Relaxed crystal structures

BeSb2O6 (P42/mnm), relaxed in HSE06:
{"group": "P4_2/mnm", "cell": {"a": 4.545, "c": 8.874}, "sites": [["Be", "2a", 0, 0, 0], ["Sb", "4e", 0, 0, 0.3318], ["O", "4f", 0.2985, 0.2985, 0], ["O", "8j", 0.3095, 0.3095, 0.3401]]}

Ge2SiO6 (P42/mnm), relaxed in HSE06:
{"group": "P4_2/mnm", "cell": {"a": 4.333, "c": 8.385}, "sites": [["Si", "2a", 0, 0, 0], ["Ge", "4e", 0, 0, 0.3335], ["O", "4f", 0.2976, 0.2976, 0], ["O", "8j", 0.3105, 0.3105, 0.3403]]}

Al2TeO6 (P321), relaxed in HSE06:
{"group": "P321", "cell": {"a": 8.277, "c": 4.35}, "sites": [["Te", "1a", 0, 0, 0], ["Te", "2d", "1/3", "2/3", 0.51], ["Al", "3e", 0.3577, 0, 0], ["Al", "3f", 0.6929, 0, 0.5], ["O", "6g", 0.1213, 0.8974, 0.7681], ["O", "6g", 0.4296, 0.5395, 0.7452], ["O", "6g", 0.2248, 0.7823, 0.2739]]}
